Relaxed point defects in Nb5GaSn2 (I4/mcm)

Each is one defect in a periodic cell, named by the atoms that it adds and removes. Nearby atoms may have rearranged, and its site needn't be the most stable one. Unless it was free, the lattice is the bulk crystal's, which may come from another functional.

One interstitial O atom (Ga2Nb10OSn4), relaxed in r2SCAN with the lattice free:
17
Lattice="0 0 5.2281 5.3969 -5.3968 -7.8421 5.3422 5.3422 7.8422" pbc="T T T"
Nb 6.178 -2.935 -2.615
Nb 4.651 -2.974 -0.001
Sn 7.267 -1.852 -0.001
Nb 2.432 -0.755 -0.001
Nb 5.38 -0.027 1.3
Ga 0.136 0.127 1.306
Sn 3.604 -1.802 2.613
Nb 8.532 -0.706 2.613
Nb 2.471 0.772 2.613
Nb 5.38 -0.027 3.926
Ga 0.136 0.127 3.92
Nb 8.581 0.729 5.227
O 6.603 1.196 5.227
Sn 3.554 1.861 5.227
Nb 6.135 3.175 5.227
Sn 7.245 1.838 7.841
Nb 4.7 3.126 7.841
